Relaxed structures: I4/mmm TiAl3(101) on F-43m NbFeSb(110)

7 cells of TiAl3(101) on 5 of NbFeSb(110), with [13-1] along [1-1-2]; the film is strained by +2.6% and −3.7% in the plane and +1.3% along its normal. The learned potential PET-MAD placed the film on the substrate, for up to three pairs of terminations. DFT then relaxed up to 6 Å on each side of the interface, with the rest of the substrate held and the rest of the film rigid, and the same atoms of each slab alone.

The interface (84 Al, 55 Fe, 55 Nb, 55 Sb and 28 Ti atoms), relaxed in r2SCAN+rVV10:
277
Lattice="4.1792 5.9102 0 -12.5375 11.8205 0 0 0 50.4" pbc="T T F"
Sb -0.003 3.039 7.263
Sb -8.361 8.949 7.263
Sb -4.182 8.949 7.263
Sb -0.003 8.949 7.263
Sb -8.361 14.859 7.263
Nb -0.002 0.054 7.555
Nb -4.181 5.965 7.555
Nb -0.002 5.965 7.555
Fe -6.266 7.39 7.617
Fe -2.087 7.39 7.617
Fe 2.092 7.39 7.617
Nb -8.36 11.875 7.555
Nb -4.181 11.875 7.555
Fe -10.445 13.301 7.617
Fe -6.266 13.301 7.617
Nb -2.089 2.962 9.457
Nb 2.09 2.962 9.457
Fe -4.179 4.489 9.523
Fe 0 4.489 9.523
Nb -6.268 8.872 9.457
Nb -2.089 8.872 9.457
Fe -8.358 10.399 9.523
Fe -4.179 10.399 9.523
Nb -6.269 14.782 9.457
Fe -8.358 16.31 9.523
Sb -6.269 5.913 9.593
Sb -2.09 5.913 9.593
Sb 2.089 5.913 9.593
Sb -10.448 11.823 9.593
Sb -6.269 11.823 9.593
Sb -0.001 2.97 11.594
Sb -8.359 8.88 11.594
Sb -4.18 8.88 11.594
Sb -0.001 8.88 11.594
Sb -8.359 14.79 11.594
Nb 0.001 0.015 11.653
Nb -4.178 5.925 11.653
Nb 0.001 5.925 11.653
Fe -6.269 7.399 11.661
Fe -2.09 7.399 11.661
Fe 2.089 7.399 11.661
Nb -8.358 11.835 11.653
Nb -4.178 11.835 11.653
Fe -10.448 13.309 11.661
Fe -6.269 13.309 11.661
Nb -2.09 2.955 13.716
Nb 2.09 2.955 13.716
Fe -4.179 4.433 13.716
Fe 0 4.433 13.716
Sb -6.269 5.91 13.716
Sb -2.09 5.91 13.716
Sb 2.09 5.91 13.716
Nb -6.269 8.865 13.716
Nb -2.09 8.865 13.716
Fe -8.358 10.343 13.716
Fe -4.179 10.343 13.716
Sb -10.448 11.82 13.716
Sb -6.269 11.82 13.716
Nb -6.269 14.776 13.716
Fe -8.358 16.253 13.716
Nb 0 0 15.806
Sb 0 2.955 15.806
Nb -4.179 5.91 15.806
Nb 0 5.91 15.806
Fe -6.269 7.388 15.806
Fe -2.09 7.388 15.806
Fe 2.09 7.388 15.806
Sb -8.358 8.865 15.806
Sb -4.179 8.865 15.806
Sb 0 8.865 15.806
Nb -8.358 11.82 15.806
Nb -4.179 11.82 15.806
Fe -10.448 13.298 15.806
Fe -6.269 13.298 15.806
Sb -8.358 14.776 15.806
Nb -2.09 2.955 17.896
Nb 2.09 2.955 17.896
Fe -4.179 4.433 17.896
Fe 0 4.433 17.896
Sb -6.269 5.91 17.896
Sb -2.09 5.91 17.896
Sb 2.09 5.91 17.896
Nb -6.269 8.865 17.896
Nb -2.09 8.865 17.896
Fe -8.358 10.343 17.896
Fe -4.179 10.343 17.896
Sb -10.448 11.82 17.896
Sb -6.269 11.82 17.896
Nb -6.269 14.776 17.896
Fe -8.358 16.253 17.896
Nb 0 0 19.985
Sb 0 2.955 19.985
Nb -4.179 5.91 19.985
Nb 0 5.91 19.985
Fe -6.269 7.388 19.985
Fe -2.09 7.388 19.985
Fe 2.09 7.388 19.985
Sb -8.358 8.865 19.985
Sb -4.179 8.865 19.985
Sb 0 8.865 19.985
Nb -8.358 11.82 19.985
Nb -4.179 11.82 19.985
Fe -10.448 13.298 19.985
Fe -6.269 13.298 19.985
Sb -8.358 14.776 19.985
Nb -2.09 2.955 22.075
Nb 2.09 2.955 22.075
Fe -4.179 4.433 22.075
Fe 0 4.433 22.075
Sb -6.269 5.91 22.075
Sb -2.09 5.91 22.075
Sb 2.09 5.91 22.075
Nb -6.269 8.865 22.075
Nb -2.09 8.865 22.075
Fe -8.358 10.343 22.075
Fe -4.179 10.343 22.075
Sb -10.448 11.82 22.075
Sb -6.269 11.82 22.075
Nb -6.269 14.776 22.075
Fe -8.358 16.253 22.075
Nb -4.165 5.91 24.147
Fe -6.269 7.395 24.128
Sb -4.186 8.863 24.131
Nb -4.175 11.822 24.143
Sb -0.007 2.949 24.162
Nb 0.024 5.901 24.179
Nb 4.177 5.906 24.188
Fe -2.079 7.389 24.165
Fe 2.099 7.369 24.206
Sb -8.349 8.869 24.151
Sb 0.018 8.858 24.166
Nb -8.359 11.821 24.164
Fe -10.458 13.304 24.19
Fe -6.272 13.317 24.164
Sb -8.364 14.777 24.159
Nb 2.083 2.943 26.241
Fe -4.161 4.476 26.174
Sb -6.266 5.92 26.192
Sb -2.037 5.896 26.245
Nb -2.148 8.85 26.208
Nb -6.245 8.907 26.216
Fe -8.35 10.377 26.222
Fe -4.158 10.359 26.21
Sb -6.245 11.837 26.236
Nb -6.259 14.796 26.217
Nb -2.042 2.987 26.297
Fe 0.042 4.382 26.284
Sb 2.096 5.94 26.34
Sb -10.447 11.812 26.3
Fe -8.375 16.252 26.264
Fe -6.301 7.484 28.16
Sb -0.167 9.032 28.194
Nb -4.205 6.067 28.287
Fe -2.008 7.271 28.322
Sb -8.399 8.925 28.299
Nb -4.141 11.924 28.31
Sb -8.364 14.738 28.274
Sb -4.206 9.01 28.401
Nb -8.225 11.828 28.409
Fe -6.29 13.286 28.375
Sb 0.196 2.925 28.468
Nb 4.148 5.903 28.489
Nb 0.057 5.955 28.496
Fe 2.113 7.501 28.503
Fe -10.384 13.085 28.515
Al -2.056 4.077 29.433
Al -10.091 10.87 30.089
Al -6.425 6.389 30.23
Al -6.117 11.609 30.205
Al -3.258 7.439 30.45
Al -9.417 15.978 30.375
Al 0.319 8.003 30.462
Ti -6.93 14.276 30.736
Ti -10.558 13.487 30.826
Ti 2.577 6.726 30.883
Ti -7.52 9.329 30.869
Ti -4.34 4.903 31.023
Ti -3.901 10.174 31.013
Ti -1.179 5.925 31.127
Al 0.989 4.306 31.745
Al -8.249 11.97 31.768
Al -4.5 12.819 31.849
Al -11.831 11.185 31.919
Al -2.124 3.473 32.015
Al -5.254 7.85 32.035
Al -1.647 8.628 32.054
Al -9.548 9.605 32.668
Al -5.943 10.508 32.735
Al -8.901 14.635 32.703
Al 0.04 1.961 32.765
Al -2.25 11.308 32.788
Al -2.997 6.263 32.932
Al 0.645 6.989 32.872
Al 2.847 5.496 33.581
Al -10.189 12.329 33.639
Al -6.614 13.161 33.585
Al -0.671 4.744 33.745
Al -7.26 8.149 33.683
Al -3.647 9.008 33.721
Al -0.012 9.796 33.715
Ti 1.637 3.204 34.541
Ti -7.94 10.837 34.491
Ti -4.32 11.685 34.519
Ti -7.328 15.893 34.519
Ti -1.94 2.373 34.583
Ti -4.957 6.64 34.617
Ti -1.341 7.462 34.604
Al 0.327 0.869 35.401
Al -5.643 9.358 35.436
Al -8.597 13.552 35.418
Al -5.062 14.409 35.419
Al -2.651 5.116 35.49
Al 0.959 5.945 35.466
Al -2.034 10.186 35.46
Al -0.361 3.617 36.319
Al -6.928 6.994 36.319
Al -3.346 7.839 36.319
Al 0.236 8.683 36.319
Al -9.913 11.216 36.319
Al -6.331 12.06 36.319
Al -9.316 16.282 36.319
Al -4.64 5.471 37.204
Al -1.058 6.315 37.204
Al 2.524 7.159 37.204
Al -7.625 9.692 37.204
Al -4.043 10.537 37.204
Al -10.611 13.914 37.204
Al -7.028 14.758 37.204
Ti -2.35 3.966 38.085
Ti 1.232 4.81 38.085
Ti -5.335 8.188 38.085
Ti -1.753 9.032 38.085
Ti -11.903 11.565 38.085
Ti -8.32 12.409 38.085
Ti -4.738 13.254 38.085
Al -0.058 2.469 38.957
Al -3.043 6.691 38.957
Al 0.539 7.535 38.957
Al -9.61 10.068 38.957
Al -6.028 10.913 38.957
Al -2.446 11.757 38.957
Al -9.013 15.134 38.957
Al -4.342 4.34 39.827
Al -0.76 5.184 39.827
Al 2.822 6.029 39.827
Al -7.327 8.562 39.827
Al -3.745 9.406 39.827
Al -10.312 12.783 39.827
Al -6.73 13.627 39.827
Al -2.054 2.833 40.693
Al 1.528 3.677 40.693
Al -5.039 7.054 40.693
Al -1.457 7.899 40.693
Al -8.024 11.276 40.693
Al -4.442 12.12 40.693
Al -7.427 16.342 40.693
Ti 0.234 1.322 41.605
Ti -2.751 5.544 41.605
Ti 0.831 6.388 41.605
Ti -9.318 8.921 41.605
Ti -5.736 9.766 41.605
Ti -2.154 10.61 41.605
Ti -8.721 13.987 41.605
Al -0.475 4.138 42.477
Al 3.107 4.982 42.477
Al -7.042 7.515 42.477
Al -3.46 8.359 42.477
Al 0.122 9.204 42.477
Al -10.027 11.736 42.477
Al -6.445 12.581 42.477
Al -1.839 2.008 43.216
Al 1.743 2.853 43.216
Al -4.824 6.23 43.216
Al -1.242 7.074 43.216
Al -7.809 10.452 43.216
Al -4.227 11.296 43.216
Al -7.212 15.518 43.216

The strained slab of I4/mmm TiAl3(101) alone (84 Al and 28 Ti atoms), relaxed in r2SCAN+rVV10:
112
Lattice="4.1792 5.9102 0 -12.5375 11.8205 0 0 0 26.88" pbc="T T F"
Al -0.197 3.096 6.889
Al -6.765 6.474 6.889
Al -3.179 7.318 6.889
Al 0.4 8.164 6.89
Al -9.75 10.695 6.889
Al -6.165 11.54 6.889
Al -9.15 15.762 6.889
Ti -4.509 5.056 7.704
Ti -0.926 5.9 7.704
Ti 2.655 6.744 7.704
Ti -7.494 9.278 7.704
Ti -3.911 10.122 7.705
Ti -10.478 13.5 7.704
Ti -6.897 14.343 7.705
Al -2.205 3.553 8.572
Al 1.376 4.397 8.572
Al -5.19 7.775 8.572
Al -1.609 8.62 8.573
Al -11.758 11.153 8.573
Al -8.176 11.996 8.572
Al -4.594 12.841 8.573
Al 0.073 2.041 9.487
Al -2.912 6.263 9.487
Al 0.67 7.108 9.487
Al -9.479 9.64 9.487
Al -5.897 10.485 9.487
Al -2.315 11.329 9.487
Al -8.883 14.707 9.487
Al -0.622 4.754 10.37
Al 2.96 5.598 10.37
Al -7.189 8.131 10.37
Al -3.608 8.975 10.37
Al -0.025 9.82 10.37
Al -10.174 12.353 10.37
Al -6.593 13.197 10.37
Ti -1.916 2.409 11.272
Ti 1.666 3.254 11.273
Ti -4.901 6.631 11.272
Ti -1.319 7.475 11.273
Ti -7.886 10.852 11.272
Ti -4.304 11.697 11.273
Ti -7.289 15.918 11.273
Al 0.379 0.904 12.151
Al -2.606 5.125 12.151
Al 0.976 5.969 12.151
Al -5.592 9.347 12.151
Al -2.009 10.191 12.151
Al -8.577 13.568 12.152
Al -4.995 14.412 12.151
Al -0.324 3.635 13.033
Al -6.891 7.012 13.033
Al -3.309 7.857 13.033
Al 0.273 8.701 13.033
Al -9.877 11.234 13.033
Al -6.294 12.078 13.033
Al -9.28 16.3 13.033
Al -4.603 5.489 13.918
Al -1.021 6.333 13.918
Al 2.561 7.177 13.918
Al -7.589 9.71 13.918
Al -4.006 10.555 13.918
Al -10.574 13.932 13.918
Al -6.991 14.776 13.918
Ti -2.313 3.984 14.799
Ti 1.269 4.828 14.799
Ti -5.298 8.206 14.799
Ti -1.716 9.05 14.799
Ti -11.866 11.583 14.799
Ti -8.284 12.427 14.799
Ti -4.701 13.271 14.799
Al -0.021 2.487 15.671
Al -3.006 6.709 15.671
Al 0.576 7.553 15.671
Al -9.573 10.086 15.671
Al -5.991 10.931 15.671
Al -2.409 11.775 15.671
Al -8.976 15.152 15.671
Al -4.305 4.358 16.541
Al -0.723 5.202 16.541
Al 2.859 6.047 16.541
Al -7.29 8.58 16.541
Al -3.708 9.424 16.541
Al -10.275 12.801 16.541
Al -6.693 13.645 16.541
Al -2.017 2.851 17.407
Al 1.565 3.695 17.407
Al -5.002 7.072 17.407
Al -1.42 7.917 17.407
Al -7.987 11.294 17.407
Al -4.405 12.138 17.407
Al -7.39 16.36 17.407
Ti 0.271 1.34 18.319
Ti -2.714 5.562 18.319
Ti 0.868 6.406 18.319
Ti -9.281 8.939 18.319
Ti -5.699 9.784 18.319
Ti -2.117 10.628 18.319
Ti -8.684 14.005 18.319
Al -0.438 4.155 19.191
Al 3.144 5 19.191
Al -7.005 7.533 19.191
Al -3.423 8.377 19.191
Al 0.159 9.222 19.191
Al -9.991 11.754 19.191
Al -6.408 12.599 19.191
Al -1.802 2.026 19.93
Al 1.78 2.871 19.93
Al -4.788 6.248 19.93
Al -1.205 7.092 19.93
Al -7.773 10.47 19.93
Al -4.191 11.314 19.93
Al -7.176 15.536 19.93

The interface (84 Al, 55 Fe, 55 Nb, 55 Sb and 28 Ti atoms), relaxed in r2SCAN+rVV10:
277
Lattice="4.1792 5.9102 0 -12.5375 11.8205 0 0 0 50.4" pbc="T T F"
Sb -0.003 3.039 7.22
Sb -8.361 8.949 7.22
Sb -4.182 8.949 7.22
Sb -0.003 8.949 7.22
Sb -8.361 14.859 7.22
Nb -0.002 0.054 7.512
Nb -4.181 5.965 7.512
Nb -0.002 5.965 7.512
Nb -8.36 11.875 7.512
Nb -4.181 11.875 7.512
Fe -6.266 7.39 7.573
Fe -2.087 7.39 7.573
Fe 2.092 7.39 7.573
Fe -10.445 13.301 7.573
Fe -6.266 13.301 7.573
Nb -2.089 2.962 9.414
Nb 2.09 2.962 9.414
Nb -6.268 8.872 9.414
Nb -2.089 8.872 9.414
Nb -6.269 14.782 9.414
Fe -4.179 4.489 9.48
Fe 0 4.489 9.48
Sb -6.269 5.913 9.549
Sb -2.09 5.913 9.549
Sb 2.089 5.913 9.549
Fe -8.358 10.399 9.48
Fe -4.179 10.399 9.48
Sb -10.448 11.823 9.549
Sb -6.269 11.823 9.549
Fe -8.358 16.31 9.48
Nb 0.001 0.015 11.609
Sb -0.001 2.97 11.551
Nb -4.178 5.925 11.609
Nb 0.001 5.925 11.609
Fe -6.269 7.399 11.618
Fe -2.09 7.399 11.618
Fe 2.089 7.399 11.618
Sb -8.359 8.88 11.551
Sb -4.18 8.88 11.551
Sb -0.001 8.88 11.551
Nb -8.358 11.835 11.609
Nb -4.178 11.835 11.609
Fe -10.448 13.309 11.618
Fe -6.269 13.309 11.618
Sb -8.359 14.79 11.551
Nb -2.09 2.955 13.673
Nb 2.09 2.955 13.673
Fe -4.179 4.433 13.673
Fe 0 4.433 13.673
Sb -6.269 5.91 13.673
Sb -2.09 5.91 13.673
Sb 2.09 5.91 13.673
Nb -6.269 8.865 13.673
Nb -2.09 8.865 13.673
Fe -8.358 10.343 13.673
Fe -4.179 10.343 13.673
Sb -10.448 11.82 13.673
Sb -6.269 11.82 13.673
Nb -6.269 14.776 13.673
Fe -8.358 16.253 13.673
Nb 0 0 15.762
Sb 0 2.955 15.762
Nb -4.179 5.91 15.762
Nb 0 5.91 15.762
Fe -6.269 7.388 15.762
Fe -2.09 7.388 15.762
Fe 2.09 7.388 15.762
Sb -8.358 8.865 15.762
Sb -4.179 8.865 15.762
Sb 0 8.865 15.762
Nb -8.358 11.82 15.762
Nb -4.179 11.82 15.762
Fe -10.448 13.298 15.762
Fe -6.269 13.298 15.762
Sb -8.358 14.776 15.762
Nb -2.09 2.955 17.852
Nb 2.09 2.955 17.852
Fe -4.179 4.433 17.852
Fe 0 4.433 17.852
Sb -6.269 5.91 17.852
Sb -2.09 5.91 17.852
Sb 2.09 5.91 17.852
Nb -6.269 8.865 17.852
Nb -2.09 8.865 17.852
Fe -8.358 10.343 17.852
Fe -4.179 10.343 17.852
Sb -10.448 11.82 17.852
Sb -6.269 11.82 17.852
Nb -6.269 14.776 17.852
Fe -8.358 16.253 17.852
Nb 0 0 19.942
Sb 0 2.955 19.942
Nb -4.179 5.91 19.942
Nb 0 5.91 19.942
Fe -6.269 7.388 19.942
Fe -2.09 7.388 19.942
Fe 2.09 7.388 19.942
Sb -8.358 8.865 19.942
Sb -4.179 8.865 19.942
Sb 0 8.865 19.942
Nb -8.358 11.82 19.942
Nb -4.179 11.82 19.942
Fe -10.448 13.298 19.942
Fe -6.269 13.298 19.942
Sb -8.358 14.776 19.942
Nb -2.09 2.955 22.031
Nb 2.09 2.955 22.031
Fe -4.179 4.433 22.031
Fe 0 4.433 22.031
Sb -6.269 5.91 22.031
Sb -2.09 5.91 22.031
Sb 2.09 5.91 22.031
Nb -6.269 8.865 22.031
Nb -2.09 8.865 22.031
Fe -8.358 10.343 22.031
Fe -4.179 10.343 22.031
Sb -10.448 11.82 22.031
Sb -6.269 11.82 22.031
Nb -6.269 14.776 22.031
Fe -8.358 16.253 22.031
Sb -0.004 2.946 24.105
Nb -4.174 5.885 24.141
Nb -0.014 5.893 24.138
Nb 4.162 5.907 24.103
Fe 2.088 7.375 24.134
Sb -8.348 8.846 24.093
Sb -4.173 8.848 24.101
Sb 0.014 8.842 24.102
Nb -8.336 11.82 24.124
Nb -4.165 11.801 24.146
Fe -10.457 13.301 24.111
Sb -8.374 14.761 24.089
Fe -6.261 7.371 24.152
Fe -2.091 7.373 24.157
Fe -6.259 13.29 24.167
Fe -8.354 10.377 26.097
Fe -8.366 16.251 26.141
Nb -2.064 2.945 26.209
Nb 2.082 2.948 26.191
Fe -4.19 4.382 26.18
Fe -0.014 4.409 26.199
Sb 2.069 5.901 26.226
Nb -2.073 8.833 26.167
Nb -6.237 8.862 26.169
Fe -4.141 10.303 26.217
Sb -10.482 11.811 26.161
Nb -6.297 14.771 26.154
Sb -6.24 5.894 26.269
Sb -2.133 5.88 26.292
Sb -6.194 11.816 26.308
Sb -8.407 8.922 28.085
Sb -4.059 8.797 28.241
Sb -0.004 8.753 28.164
Nb -8.41 11.844 28.216
Fe -10.383 13.228 28.242
Sb -8.356 14.87 28.217
Sb 0.015 2.913 28.308
Nb 4.138 5.925 28.336
Fe -6.291 7.389 28.345
Nb 0 5.756 28.402
Fe 2.102 7.336 28.369
Fe -2.074 7.209 28.491
Nb -4.054 11.75 28.527
Nb -4.275 5.855 28.584
Fe -6.224 13.212 28.574
Al -5.963 9.161 30
Al -2.027 5.173 30.078
Al -1.541 9.776 30.096
Al 1.938 5.797 30.207
Al -10.666 11.988 30.28
Al -8.097 13.301 30.397
Al -4.157 13.698 30.467
Al -8.597 10.51 30.592
Al -6.103 6.507 30.693
Al -5.999 11.77 30.722
Al 1.21 8.511 30.793
Al -8.477 16.153 30.839
Al 0.327 3.81 30.872
Al -2.849 7.594 30.868
Ti -3.687 10.39 31.57
Ti -0.644 1.269 31.721
Ti -3.986 5.299 31.827
Ti -0.33 6.332 31.808
Ti -6.286 14.676 31.898
Ti -10.021 14.011 31.982
Ti -6.964 9.546 32.223
Al -1.033 8.887 32.625
Al -1.632 3.959 32.665
Al 2.019 4.836 32.711
Al -4.745 7.993 32.657
Al -11.091 11.501 32.793
Al -7.673 12.26 32.804
Al -4.054 13.072 32.905
Al -2.364 6.593 33.547
Al 1.346 7.462 33.54
Al -1.822 11.526 33.534
Al -8.278 15.078 33.645
Al 0.619 2.456 33.685
Al -8.968 9.954 33.732
Al -5.292 10.78 33.703
Al -3.645 4.229 34.45
Al -0.057 5.14 34.459
Al 3.567 5.973 34.499
Al -3.073 9.226 34.464
Al -9.618 12.741 34.539
Al -6.063 13.51 34.534
Al -6.596 8.393 34.572
Ti -0.734 7.795 35.325
Ti -1.346 2.767 35.392
Ti 2.247 3.621 35.369
Ti -4.338 6.908 35.355
Ti -10.908 10.36 35.421
Ti -7.318 11.166 35.398
Ti -3.724 11.996 35.425
Al -2.038 5.464 36.276
Al 1.544 6.308 36.276
Al -8.606 8.841 36.276
Al -5.024 9.685 36.276
Al -1.441 10.53 36.276
Al -11.591 13.062 36.276
Al -8.009 13.907 36.276
Al 0.249 3.941 37.161
Al -6.318 7.318 37.161
Al -2.736 8.163 37.161
Al 0.846 9.007 37.161
Al -9.303 11.54 37.161
Al -5.721 12.384 37.161
Al -8.706 16.606 37.161
Al -1.045 1.573 38.046
Al -4.03 5.795 38.046
Al -0.448 6.639 38.046
Al -7.015 10.016 38.046
Al -3.433 10.861 38.046
Al -10 14.238 38.046
Al -6.418 15.082 38.046
Ti -1.742 4.307 38.915
Ti 1.841 5.152 38.915
Ti -4.727 8.529 38.915
Ti -1.145 9.373 38.915
Ti -11.294 11.906 38.915
Ti -7.712 12.75 38.915
Ti -4.13 13.595 38.915
Al 0.552 2.805 39.802
Al -6.015 6.183 39.802
Al -2.433 7.027 39.802
Al 1.149 7.871 39.802
Al -9 10.404 39.802
Al -5.418 11.248 39.802
Al -8.403 15.47 39.802
Al -3.727 4.655 40.671
Al -0.145 5.499 40.671
Al 3.437 6.343 40.671
Al -6.713 8.876 40.671
Al -3.13 9.72 40.671
Al -9.698 13.098 40.671
Al -6.115 13.942 40.671
Al -1.44 3.127 41.596
Al 2.143 3.972 41.596
Al -4.425 7.349 41.596
Al -0.843 8.193 41.596
Al -10.992 10.726 41.596
Al -7.41 11.571 41.596
Al -3.828 12.415 41.596
Ti 0.851 1.653 42.442
Ti -2.134 5.874 42.442
Ti 1.448 6.718 42.442
Ti -8.701 9.251 42.442
Ti -5.119 10.096 42.442
Ti -1.537 10.94 42.442
Ti -8.104 14.317 42.442
Al -3.457 3.601 43.254
Al 0.125 4.445 43.254
Al 3.707 5.289 43.254
Al -6.442 7.822 43.254
Al -2.86 8.667 43.254
Al -9.427 12.044 43.254
Al -5.845 12.888 43.254

The strained slab of I4/mmm TiAl3(101) alone (84 Al and 28 Ti atoms), relaxed in r2SCAN+rVV10:
112
Lattice="4.1792 5.9102 0 -12.5375 11.8205 0 0 0 26.88" pbc="T T F"
Al -1.831 4.616 6.923
Al 1.752 5.457 6.923
Al -8.401 7.999 6.923
Al -4.814 8.831 6.923
Al -1.235 9.681 6.923
Al -11.385 12.216 6.923
Al -7.799 13.052 6.923
Al 0.379 3.344 7.654
Al -6.192 6.721 7.654
Al -2.603 7.564 7.655
Al 0.977 8.411 7.654
Al -9.175 10.941 7.654
Al -5.586 11.789 7.655
Al -8.575 16.01 7.655
Ti -0.927 1.093 8.524
Ti -3.912 5.315 8.523
Ti -0.328 6.159 8.524
Ti -6.895 9.537 8.522
Ti -3.314 10.379 8.524
Ti -9.88 13.758 8.523
Ti -6.301 14.601 8.524
Al -1.619 3.807 9.456
Al 1.963 4.652 9.456
Al -4.604 8.028 9.456
Al -1.022 8.873 9.456
Al -11.171 11.406 9.456
Al -7.589 12.249 9.456
Al -4.007 13.096 9.456
Al 0.667 2.288 10.304
Al -5.901 5.666 10.304
Al -2.318 6.51 10.304
Al 1.264 7.355 10.304
Al -8.886 9.887 10.304
Al -5.303 10.732 10.304
Al -8.289 14.953 10.305
Al -3.62 4.184 11.192
Al -0.038 5.028 11.192
Al 3.544 5.873 11.193
Al -6.605 8.406 11.193
Al -3.023 9.25 11.192
Al -9.591 12.627 11.192
Al -6.009 13.472 11.192
Ti -1.328 2.676 12.072
Ti 2.254 3.52 12.072
Ti -4.313 6.898 12.072
Ti -0.731 7.742 12.073
Ti -10.88 10.275 12.072
Ti -7.298 11.119 12.072
Ti -3.716 11.964 12.073
Al -2.023 5.406 12.955
Al 1.56 6.25 12.955
Al -8.59 8.783 12.955
Al -5.008 9.627 12.955
Al -1.426 10.472 12.955
Al -11.575 13.005 12.955
Al -7.993 13.849 12.955
Al 0.265 3.883 13.841
Al -6.302 7.261 13.841
Al -2.72 8.105 13.841
Al 0.862 8.949 13.841
Al -9.287 11.482 13.841
Al -5.705 12.327 13.841
Al -8.69 16.548 13.841
Al -1.029 1.515 14.725
Al -4.014 5.737 14.725
Al -0.432 6.581 14.725
Al -6.999 9.959 14.725
Al -3.417 10.803 14.725
Al -9.984 14.18 14.725
Al -6.402 15.025 14.725
Ti -1.726 4.249 15.594
Ti 1.856 5.094 15.594
Ti -4.711 8.471 15.594
Ti -1.129 9.315 15.594
Ti -11.278 11.848 15.594
Ti -7.696 12.693 15.594
Ti -4.114 13.537 15.594
Al 0.568 2.748 16.481
Al -5.999 6.125 16.481
Al -2.417 6.969 16.481
Al 1.165 7.813 16.481
Al -8.984 10.346 16.481
Al -5.402 11.191 16.481
Al -8.387 15.412 16.481
Al -3.712 4.597 17.35
Al -0.129 5.441 17.35
Al 3.453 6.285 17.35
Al -6.697 8.818 17.35
Al -3.114 9.663 17.35
Al -9.682 13.04 17.35
Al -6.1 13.884 17.35
Al -1.424 3.07 18.275
Al 2.158 3.914 18.275
Al -4.409 7.291 18.275
Al -0.827 8.136 18.275
Al -10.976 10.669 18.275
Al -7.394 11.513 18.275
Al -3.812 12.357 18.275
Ti 0.867 1.595 19.122
Ti -2.118 5.816 19.122
Ti 1.464 6.661 19.122
Ti -8.686 9.194 19.122
Ti -5.104 10.038 19.122
Ti -1.521 10.882 19.122
Ti -8.089 14.259 19.122
Al -3.441 3.543 19.934
Al 0.141 4.387 19.934
Al -6.426 7.764 19.934
Al -2.844 8.609 19.934
Al -9.412 11.986 19.934
Al -5.829 12.83 19.934
Al -8.815 17.052 19.934
